Relaxed structures from a DFT study of interstitial N inside the layer in free-standing monolayer MoSi2N4

They can include metastable forms and reference structures, such as a clean host or a free molecule. Learned potentials proposed many of the starting structures, and made any amorphous part.

A slab (Mo36N145Si72, net moment 1 μB), relaxed in r2SCAN+rVV10:
253
Lattice="17.3378 0 0 -8.6689 15.015 0 0 0 23" pbc="T T F"
N 1.442 0.835 7.427
N 4.331 0.835 7.418
N 7.223 0.835 7.411
N 10.115 0.835 7.412
N 13.007 0.835 7.418
N 15.896 0.835 7.427
N 0 3.332 7.429
N 2.888 3.335 7.42
N 5.778 3.336 7.412
N 8.669 3.336 7.41
N 11.56 3.336 7.412
N 14.45 3.335 7.42
N -1.444 5.835 7.417
N 1.444 5.835 7.417
N 4.334 5.838 7.41
N 7.224 5.838 7.408
N 10.114 5.838 7.408
N 13.004 5.838 7.41
N -2.889 8.34 7.41
N 0 8.34 7.411
N 2.889 8.34 7.41
N 5.779 8.341 7.407
N 8.669 8.341 7.406
N 11.559 8.341 7.407
N -4.334 10.844 7.408
N -1.445 10.844 7.41
N 1.445 10.844 7.41
N 4.334 10.844 7.408
N 7.224 10.844 7.407
N 10.114 10.844 7.407
N -5.782 13.348 7.415
N -2.891 13.348 7.412
N 0 13.347 7.411
N 2.891 13.348 7.412
N 5.782 13.348 7.415
N 8.669 13.348 7.416
Si 0 1.667 7.932
Si 2.887 1.668 7.92
Si 5.778 1.668 7.909
Si 8.669 1.668 7.906
Si 11.56 1.668 7.909
Si 14.451 1.668 7.92
Si -1.444 4.168 7.92
Si 1.444 4.168 7.919
Si 4.334 4.17 7.908
Si 7.224 4.17 7.905
Si 10.114 4.17 7.905
Si 13.004 4.17 7.908
Si -2.889 6.672 7.907
Si 0 6.672 7.908
Si 2.889 6.672 7.906
Si 5.779 6.672 7.904
Si 8.669 6.672 7.903
Si 11.559 6.672 7.904
Si -4.334 9.175 7.903
Si -1.445 9.175 7.906
Si 1.445 9.175 7.906
Si 4.334 9.175 7.903
Si 7.224 9.175 7.902
Si 10.114 9.175 7.902
Si -5.78 11.678 7.905
Si -2.89 11.679 7.906
Si 0 11.679 7.906
Si 2.89 11.679 7.906
Si 5.78 11.678 7.905
Si 8.669 11.678 7.904
Si -7.226 14.181 7.918
Si -4.336 14.181 7.91
Si -1.445 14.181 7.907
Si 1.446 14.181 7.907
Si 4.336 14.181 7.91
Si 7.226 14.181 7.918
N 5.778 1.669 9.643
N 8.669 1.668 9.64
N 11.56 1.669 9.643
N 4.333 4.171 9.643
N 7.224 4.17 9.64
N 10.114 4.17 9.64
N 13.005 4.171 9.643
N -2.89 6.673 9.642
N 0 6.675 9.643
N 2.89 6.673 9.641
N 5.779 6.672 9.638
N 8.669 6.672 9.637
N 11.559 6.672 9.638
N -4.334 9.175 9.638
N -1.445 9.176 9.641
N 1.445 9.176 9.641
N 4.334 9.175 9.638
N 7.224 9.174 9.636
N 10.114 9.174 9.636
N -5.779 11.677 9.639
N -2.89 11.679 9.64
N 0 11.679 9.641
N 2.89 11.679 9.64
N 5.779 11.677 9.639
N 8.669 11.676 9.638
N -4.335 14.181 9.644
N -1.445 14.181 9.642
N 1.445 14.181 9.642
N 4.335 14.181 9.644
N 0 1.665 9.671
N 2.882 1.668 9.655
N 14.456 1.668 9.655
N -1.442 4.166 9.654
N 1.442 4.166 9.654
N -7.227 14.184 9.651
N 7.227 14.184 9.651
Mo 0 0.002 10.914
Mo 5.779 0 10.887
Mo 8.669 0 10.885
Mo 11.559 0 10.887
Mo -1.437 2.495 10.916
Mo 1.437 2.495 10.916
Mo 4.334 2.503 10.889
Mo 7.224 2.503 10.885
Mo 10.114 2.503 10.885
Mo 13.004 2.503 10.889
Mo -2.891 5.007 10.888
Mo 0 5.011 10.887
Mo 2.892 5.007 10.888
Mo 5.78 5.005 10.885
Mo 8.669 5.005 10.883
Mo 11.558 5.005 10.885
Mo -4.336 7.508 10.883
Mo -1.446 7.51 10.886
Mo 1.446 7.51 10.886
Mo 4.336 7.508 10.883
Mo 7.225 7.506 10.881
Mo 10.113 7.506 10.881
Mo -5.78 10.008 10.881
Mo -2.89 10.011 10.884
Mo 0 10.011 10.885
Mo 2.89 10.011 10.884
Mo 5.78 10.008 10.881
Mo 8.669 10.007 10.881
Mo -4.334 12.511 10.886
Mo -1.445 12.513 10.885
Mo 1.445 12.513 10.885
Mo 4.335 12.511 10.886
Mo 7.225 12.508 10.883
Mo 10.113 12.508 10.883
Mo -5.779 15.012 10.892
Mo 5.779 15.012 10.892
N 2.897 1.668 12.136
N 5.781 1.67 12.13
N 8.669 1.669 12.129
N 11.556 1.67 12.13
N 14.441 1.668 12.136
N -1.439 4.18 12.131
N 1.439 4.18 12.131
N 4.337 4.173 12.133
N 7.225 4.171 12.128
N 10.113 4.171 12.128
N 13.001 4.173 12.133
N -2.894 6.679 12.13
N 0 6.678 12.133
N 2.894 6.679 12.13
N 5.781 6.674 12.127
N 8.669 6.673 12.126
N 11.557 6.674 12.127
N -4.336 9.176 12.127
N -1.446 9.178 12.13
N 1.446 9.178 12.13
N 4.336 9.176 12.126
N 7.225 9.173 12.125
N 10.113 9.173 12.125
N -5.779 11.673 12.127
N -2.89 11.678 12.13
N 0 11.679 12.13
N 2.89 11.678 12.129
N 5.779 11.673 12.126
N 8.669 11.671 12.126
N -7.219 14.165 12.13
N -4.332 14.179 12.133
N -1.444 14.181 12.13
N 1.444 14.181 12.13
N 4.333 14.178 12.133
N 7.219 14.165 12.13
N 0 1.661 12.215
Si -1.505 4.232 13.836
Si 1.506 4.232 13.836
Si 2.897 1.656 13.866
Si 5.784 1.667 13.865
Si 8.669 1.668 13.863
Si 11.553 1.667 13.865
Si 14.44 1.656 13.866
Si 4.344 4.173 13.867
Si 7.227 4.171 13.863
Si 10.112 4.171 13.863
Si 12.994 4.173 13.867
Si -2.905 6.697 13.864
Si 0 6.691 13.866
Si 2.905 6.697 13.864
Si 5.784 6.675 13.861
Si 8.669 6.673 13.86
Si 11.554 6.675 13.861
Si -4.339 9.181 13.861
Si -1.446 9.185 13.864
Si 1.446 9.185 13.864
Si 4.339 9.181 13.861
Si 7.226 9.174 13.859
Si 10.113 9.174 13.859
Si -5.776 11.67 13.861
Si -2.889 11.68 13.864
Si 0 11.682 13.864
Si 2.889 11.68 13.864
Si 5.776 11.67 13.861
Si 8.669 11.671 13.861
Si -7.211 14.156 13.86
Si -4.331 14.178 13.869
Si -1.444 14.181 13.865
Si 1.444 14.181 13.865
Si 4.332 14.178 13.869
Si 7.211 14.155 13.86
Si 0 1.622 14.061
N 0 3.442 14.314
N 1.5 0.783 14.357
N 4.347 0.833 14.363
N 7.227 0.834 14.36
N 10.11 0.834 14.36
N 12.991 0.833 14.363
N 15.838 0.782 14.357
N 2.89 3.34 14.361
N 5.783 3.337 14.361
N 8.669 3.337 14.359
N 11.555 3.337 14.362
N 14.448 3.34 14.361
N 4.339 5.844 14.36
N 7.226 5.839 14.358
N 10.112 5.839 14.358
N 12.999 5.844 14.36
N -1.46 5.874 14.365
N 1.46 5.874 14.365
N 5.781 8.342 14.356
N 8.669 8.34 14.356
N 11.557 8.342 14.356
N -2.894 8.356 14.361
N 0 8.353 14.362
N 2.895 8.356 14.361
N -4.332 10.843 14.359
N -1.444 10.849 14.361
N 1.444 10.849 14.361
N 4.332 10.843 14.359
N 7.223 10.839 14.356
N 10.115 10.839 14.356
N -5.768 13.329 14.361
N -2.886 13.346 14.362
N 0 13.348 14.361
N 2.886 13.346 14.362
N 5.768 13.328 14.361
N 8.669 13.336 14.354
N -0.001 2.636 15.594

A slab (Mo36N145Si72, net moment 1 μB), relaxed in HSE06:
253
Lattice="17.2989 0 0 -8.6494 14.9813 0 0 0 23" pbc="T T F"
N 1.439 0.834 7.444
N 4.321 0.834 7.434
N 7.207 0.833 7.428
N 10.092 0.833 7.428
N 12.978 0.834 7.434
N 15.86 0.834 7.444
N 0 3.325 7.446
N 2.881 3.328 7.436
N 5.765 3.329 7.428
N 8.649 3.329 7.426
N 11.534 3.329 7.428
N 14.418 3.328 7.436
N -1.441 5.822 7.434
N 1.441 5.822 7.434
N 4.324 5.825 7.427
N 7.207 5.825 7.424
N 10.092 5.825 7.424
N 12.975 5.825 7.427
N -2.882 8.321 7.426
N 0 8.321 7.427
N 2.882 8.321 7.426
N 5.766 8.322 7.423
N 8.649 8.322 7.422
N 11.533 8.322 7.423
N -4.325 10.82 7.425
N -1.442 10.82 7.427
N 1.442 10.82 7.427
N 4.325 10.82 7.425
N 7.208 10.82 7.423
N 10.091 10.82 7.423
N -5.769 13.318 7.432
N -2.885 13.318 7.428
N 0 13.317 7.428
N 2.885 13.318 7.428
N 5.769 13.318 7.432
N 8.649 13.318 7.433
Si 0 1.663 7.95
Si 2.881 1.665 7.938
Si 5.765 1.665 7.926
Si 8.649 1.665 7.924
Si 11.534 1.665 7.926
Si 14.418 1.665 7.938
Si -1.441 4.159 7.938
Si 1.441 4.159 7.938
Si 4.324 4.161 7.926
Si 7.208 4.161 7.923
Si 10.091 4.161 7.923
Si 12.975 4.161 7.926
Si -2.883 6.657 7.924
Si 0 6.657 7.926
Si 2.883 6.657 7.924
Si 5.766 6.658 7.921
Si 8.65 6.658 7.92
Si 11.533 6.658 7.921
Si -4.324 9.155 7.921
Si -1.441 9.155 7.923
Si 1.441 9.155 7.923
Si 4.325 9.155 7.921
Si 7.208 9.155 7.919
Si 10.091 9.155 7.919
Si -5.767 11.652 7.923
Si -2.884 11.653 7.923
Si 0 11.653 7.924
Si 2.884 11.653 7.923
Si 5.767 11.652 7.923
Si 8.649 11.652 7.922
Si -7.21 14.149 7.936
Si -4.326 14.15 7.928
Si -1.442 14.149 7.925
Si 1.442 14.149 7.925
Si 4.326 14.15 7.928
Si 7.21 14.149 7.936
N 0 1.661 9.689
N 2.875 1.665 9.672
N 5.765 1.665 9.66
N 8.649 1.665 9.658
N 11.534 1.665 9.66
N 14.423 1.665 9.672
N -1.439 4.156 9.672
N 1.439 4.156 9.672
N 4.323 4.162 9.661
N 7.207 4.161 9.657
N 10.092 4.161 9.657
N 12.976 4.162 9.661
N -2.884 6.658 9.659
N 0 6.66 9.66
N 2.884 6.658 9.659
N 5.766 6.657 9.656
N 8.65 6.657 9.654
N 11.533 6.657 9.656
N -4.324 9.155 9.655
N -1.441 9.156 9.658
N 1.441 9.156 9.658
N 4.324 9.155 9.655
N 7.208 9.153 9.653
N 10.091 9.153 9.654
N 8.65 11.65 9.655
N -5.766 11.651 9.656
N -2.883 11.653 9.658
N 0 11.653 9.658
N 2.883 11.653 9.658
N 5.766 11.651 9.656
N -4.326 14.149 9.662
N -1.442 14.15 9.659
N 1.442 14.15 9.659
N 4.326 14.149 9.662
N -7.211 14.152 9.669
N 7.211 14.152 9.669
Mo 0 0.002 10.919
Mo 5.766 0 10.891
Mo 8.649 0 10.889
Mo 11.533 0 10.891
Mo -1.433 2.489 10.92
Mo 1.433 2.489 10.92
Mo 4.324 2.498 10.893
Mo 7.208 2.497 10.889
Mo 10.091 2.497 10.889
Mo 12.975 2.498 10.893
Mo -2.885 4.996 10.893
Mo 0 5 10.891
Mo 2.885 4.996 10.893
Mo 5.767 4.994 10.889
Mo 8.65 4.994 10.887
Mo 11.532 4.994 10.889
Mo -4.326 7.492 10.887
Mo -1.443 7.493 10.89
Mo 1.443 7.493 10.89
Mo 4.326 7.492 10.887
Mo 7.208 7.49 10.885
Mo 10.091 7.49 10.885
Mo -5.767 9.986 10.885
Mo -2.884 9.988 10.888
Mo 0 9.989 10.889
Mo 2.884 9.988 10.888
Mo 5.767 9.986 10.885
Mo 8.65 9.985 10.885
Mo -4.325 12.484 10.89
Mo -1.442 12.485 10.889
Mo 1.442 12.485 10.889
Mo 4.325 12.484 10.89
Mo 7.208 12.48 10.887
Mo 10.091 12.48 10.887
Mo -5.765 14.979 10.896
Mo 5.765 14.979 10.896
N 2.891 1.664 12.127
N 5.769 1.666 12.121
N 8.649 1.666 12.119
N 11.53 1.666 12.121
N 14.408 1.664 12.127
N -1.435 4.171 12.124
N 1.435 4.171 12.123
N 4.327 4.163 12.124
N 7.209 4.162 12.119
N 10.09 4.162 12.119
N 12.972 4.163 12.124
N -2.887 6.664 12.121
N 0 6.663 12.124
N 2.888 6.664 12.121
N 5.768 6.659 12.118
N 8.65 6.658 12.117
N 11.531 6.659 12.118
N -4.327 9.156 12.117
N -1.442 9.158 12.121
N 1.443 9.158 12.121
N 4.327 9.156 12.117
N 7.208 9.153 12.116
N 10.091 9.153 12.116
N -5.766 11.647 12.117
N 5.766 11.647 12.117
N 8.649 11.645 12.117
N -2.883 11.652 12.12
N 0 11.653 12.12
N 2.883 11.652 12.12
N -7.202 14.133 12.121
N -4.323 14.147 12.124
N -1.441 14.149 12.121
N 1.441 14.149 12.121
N 4.323 14.147 12.124
N 7.202 14.133 12.121
N 0 1.658 12.206
Si -1.502 4.223 13.828
Si 1.502 4.223 13.828
Si 7.209 9.154 13.85
Si 10.09 9.153 13.85
Si 2.891 1.653 13.857
Si 5.772 1.664 13.855
Si 8.649 1.665 13.854
Si 11.527 1.663 13.855
Si 14.407 1.653 13.857
Si 4.335 4.164 13.858
Si 7.21 4.162 13.853
Si 10.089 4.162 13.853
Si 12.964 4.164 13.858
Si -2.899 6.682 13.854
Si 0 6.676 13.857
Si 2.899 6.682 13.854
Si 5.771 6.661 13.852
Si 8.65 6.658 13.851
Si 11.528 6.661 13.852
Si -4.329 9.161 13.851
Si -1.443 9.164 13.855
Si 1.443 9.164 13.855
Si 4.329 9.161 13.851
Si -5.763 11.644 13.852
Si 5.763 11.644 13.852
Si 8.649 11.645 13.852
Si -2.883 11.654 13.855
Si 0 11.656 13.855
Si 2.883 11.654 13.855
Si -7.195 14.124 13.851
Si -4.322 14.146 13.859
Si -1.44 14.15 13.856
Si 1.441 14.15 13.856
Si 4.322 14.146 13.859
Si 7.195 14.124 13.851
Si 0 1.618 14.052
N 1.496 0.781 14.349
N 15.802 0.781 14.349
N 0 3.433 14.315
N 7.209 5.826 14.35
N 10.09 5.826 14.35
N 5.768 8.324 14.348
N 8.649 8.321 14.348
N 11.531 8.324 14.348
N 7.207 10.815 14.348
N 10.092 10.815 14.348
N 8.649 13.307 14.346
N 4.337 0.831 14.355
N 7.211 0.833 14.352
N 10.088 0.833 14.352
N 12.962 0.831 14.355
N 2.885 3.333 14.352
N 5.771 3.33 14.353
N 8.65 3.33 14.351
N 11.528 3.329 14.353
N 14.415 3.333 14.352
N 4.329 5.831 14.351
N 12.97 5.831 14.351
N -1.456 5.861 14.357
N 1.457 5.861 14.357
N -2.888 8.338 14.353
N 0 8.335 14.354
N 2.888 8.338 14.353
N -4.322 10.819 14.351
N -1.441 10.825 14.352
N 1.441 10.825 14.352
N 4.322 10.819 14.351
N -5.755 13.299 14.353
N -2.879 13.316 14.354
N 0 13.319 14.352
N 2.879 13.316 14.354
N 5.755 13.299 14.353
N -0.001 2.636 15.578

A slab (Mo36N145Si72, charge +1, net moment 2 μB), relaxed in HSE06:
253
Lattice="17.2989 0 0 -8.6494 14.9813 0 0 0 23" pbc="T T F"
N 15.927 0.949 7.81
N 5.702 13.201 7.822
N 8.697 13.289 8.049
Si 7.208 14.151 7.968
N 1.465 0.829 8.196
N 4.338 0.83 8.226
N 7.224 0.829 8.235
N 10.113 0.825 8.248
N 13.002 0.816 8.236
N 2.891 3.33 8.227
N 5.776 3.326 8.229
N 8.663 3.321 8.237
N 11.55 3.313 8.249
N 0.016 3.35 8.229
N -1.439 5.818 8.242
N 1.447 5.829 8.233
N 4.329 5.823 8.23
N 7.216 5.819 8.229
N 10.102 5.814 8.235
N 12.985 5.805 8.244
N -2.879 8.316 8.237
N 0.003 8.321 8.236
N 2.883 8.317 8.233
N 5.769 8.316 8.227
N 8.658 8.312 8.226
N 11.54 8.312 8.233
N -4.319 10.816 8.233
N -1.434 10.819 8.237
N 1.449 10.821 8.242
N 4.315 10.796 8.229
N 7.222 10.802 8.196
N 10.098 10.813 8.232
N -5.757 13.314 8.232
N -2.87 13.315 8.232
N 0.023 13.317 8.244
N 14.434 3.287 8.284
N 2.926 13.32 8.281
Si 0.007 1.664 8.622
Si 5.77 11.646 8.626
Si 11.566 1.646 8.734
Si 14.484 1.574 8.727
Si 2.895 1.664 8.708
Si 5.78 1.661 8.718
Si 8.669 1.657 8.727
Si -1.437 4.15 8.732
Si 10.108 4.148 8.727
Si 12.997 4.134 8.74
Si 1.451 4.167 8.721
Si 4.333 4.159 8.716
Si 7.22 4.155 8.719
Si -2.879 6.65 8.728
Si 8.659 6.648 8.718
Si 11.544 6.644 8.724
Si 0.002 6.655 8.723
Si 2.887 6.656 8.721
Si 5.773 6.652 8.716
Si -4.32 9.15 8.722
Si 4.325 9.144 8.721
Si 7.214 9.145 8.708
Si 10.098 9.147 8.716
Si -1.438 9.153 8.724
Si 1.445 9.155 8.723
Si -5.761 11.649 8.718
Si -2.876 11.651 8.721
Si 0.009 11.652 8.727
Si 2.895 11.653 8.732
Si 8.648 11.651 8.688
Si -4.314 14.147 8.716
Si -1.425 14.146 8.723
Si 1.475 14.144 8.739
Si 4.43 14.135 8.724
Si -7.208 14.151 8.689
N 6.654 14.485 9.492
N -0.051 1.632 10.405
N 2.876 1.661 10.446
N 7.207 9.163 10.446
N 5.769 11.712 10.406
N 8.627 11.692 10.435
N -7.254 14.149 10.435
N 14.421 1.644 10.51
N 5.767 1.664 10.457
N 8.654 1.662 10.467
N 11.543 1.659 10.479
N -1.441 4.162 10.475
N 1.44 4.165 10.458
N 4.326 4.16 10.455
N 7.211 4.16 10.459
N 10.095 4.159 10.467
N 12.974 4.163 10.48
N -2.884 6.659 10.468
N -0.001 6.659 10.463
N 2.884 6.658 10.46
N 5.768 6.658 10.455
N 8.651 6.658 10.457
N 11.533 6.658 10.463
N -4.327 9.157 10.46
N -1.443 9.156 10.464
N 1.441 9.156 10.463
N 4.321 9.155 10.458
N 10.09 9.158 10.454
N -5.773 11.656 10.457
N -2.885 11.653 10.46
N -0.001 11.653 10.467
N 2.883 11.652 10.474
N -4.327 14.149 10.454
N -1.441 14.149 10.463
N 1.44 14.148 10.479
N 4.348 14.154 10.507
N 7.058 14.237 10.665
Mo -0.009 0.017 11.724
Mo 5.761 0.001 11.685
Mo 8.645 0 11.697
Mo 1.426 2.493 11.664
Mo 4.319 2.495 11.679
Mo 7.207 2.497 11.688
Mo 10.091 2.497 11.697
Mo 12.972 2.511 11.713
Mo 15.851 2.501 11.703
Mo -2.885 4.999 11.701
Mo 0 4.995 11.693
Mo 2.883 4.991 11.684
Mo 5.767 4.994 11.684
Mo 8.649 4.995 11.688
Mo 11.53 4.998 11.698
Mo -4.327 7.494 11.691
Mo -1.443 7.493 11.692
Mo 1.441 7.491 11.689
Mo 4.327 7.492 11.684
Mo 7.207 7.497 11.679
Mo 10.088 7.495 11.685
Mo -2.887 9.99 11.689
Mo -0.003 9.988 11.692
Mo 2.882 9.987 11.692
Mo 5.762 10.003 11.665
Mo 8.645 9.999 11.671
Mo 11.527 9.992 11.684
Mo -4.331 12.487 11.683
Mo -1.446 12.485 11.691
Mo 1.436 12.484 11.7
Mo 4.318 12.488 11.702
Mo 7.189 12.485 11.723
Mo 10.076 12.493 11.676
Mo -5.779 14.979 11.671
Mo 2.87 14.976 11.711
Mo 14.351 0.038 11.87
N 0.001 1.676 12.924
N 2.87 1.662 12.899
N 5.759 1.666 12.911
N 8.645 1.667 12.921
N 11.524 1.669 12.936
N -1.44 4.17 12.929
N 1.44 4.154 12.908
N 4.323 4.159 12.91
N 7.206 4.163 12.914
N 10.087 4.165 12.922
N 12.97 4.177 12.936
N -2.886 6.666 12.923
N 0 6.661 12.918
N 2.885 6.657 12.912
N 5.768 6.661 12.91
N 8.645 6.664 12.911
N 11.527 6.666 12.918
N -4.331 9.161 12.915
N -1.446 9.158 12.919
N 1.44 9.154 12.918
N 4.331 9.16 12.908
N 7.203 9.168 12.899
N 10.083 9.164 12.907
N 2.877 11.647 12.928
N 5.757 11.646 12.924
N -5.777 11.658 12.908
N -2.891 11.655 12.915
N -0.008 11.651 12.922
N 8.648 11.653 12.916
N -7.209 14.15 12.916
N -1.451 14.15 12.918
N 1.427 14.145 12.935
N -4.336 14.152 12.907
N 14.404 1.73 12.987
N 4.263 14.126 12.986
N 7.204 14.152 12.992
Si 2.876 1.666 14.64
Si 5.76 1.667 14.65
Si 1.438 4.163 14.648
Si 4.322 4.162 14.648
Si 2.882 6.659 14.65
Si 5.764 6.661 14.648
Si 8.644 6.663 14.65
Si 4.322 9.157 14.648
Si 7.203 9.16 14.64
Si 10.085 9.161 14.647
Si -5.773 11.656 14.648
Si -4.333 14.152 14.647
Si -0.006 1.672 14.668
Si 8.643 1.667 14.66
Si 11.525 1.669 14.675
Si 14.408 1.683 14.719
Si -1.447 4.172 14.669
Si 7.204 4.164 14.653
Si 10.086 4.166 14.66
Si 12.97 4.173 14.675
Si -2.888 6.667 14.662
Si -0.003 6.663 14.656
Si 11.526 6.666 14.657
Si -4.332 9.161 14.654
Si -1.448 9.159 14.658
Si 1.436 9.156 14.656
Si -2.891 11.655 14.654
Si -0.01 11.653 14.661
Si 2.872 11.652 14.668
Si 5.757 11.654 14.668
Si 8.646 11.656 14.659
Si 1.429 14.147 14.674
Si 4.304 14.147 14.718
Si -7.213 14.15 14.659
Si -1.451 14.151 14.657
Si 7.202 14.153 14.717
N 1.438 0.835 15.141
N 4.316 0.835 15.132
N 7.199 0.835 15.144
N 2.88 3.329 15.133
N 5.762 3.331 15.14
N 8.644 3.332 15.147
N 1.44 5.827 15.138
N 4.323 5.827 15.137
N 7.204 5.829 15.14
N 10.085 5.832 15.144
N -2.89 8.331 15.147
N -0.005 8.326 15.146
N 2.881 8.324 15.138
N 5.765 8.326 15.133
N 8.643 8.329 15.133
N 11.524 8.331 15.141
N -4.333 10.825 15.141
N -1.452 10.822 15.147
N 4.317 10.818 15.15
N 7.204 10.822 15.141
N 10.087 10.823 15.14
N -5.771 13.319 15.14
N -2.894 13.32 15.141
N 10.081 0.834 15.157
N 12.963 0.839 15.188
N 15.856 0.845 15.188
N -0.002 3.337 15.15
N 11.527 3.337 15.158
N 14.411 3.354 15.19
N -1.445 5.837 15.151
N 12.967 5.84 15.154
N 1.43 10.817 15.151
N -0.015 13.316 15.153
N 2.859 13.308 15.19
N 5.754 13.312 15.187
N 8.654 13.314 15.171
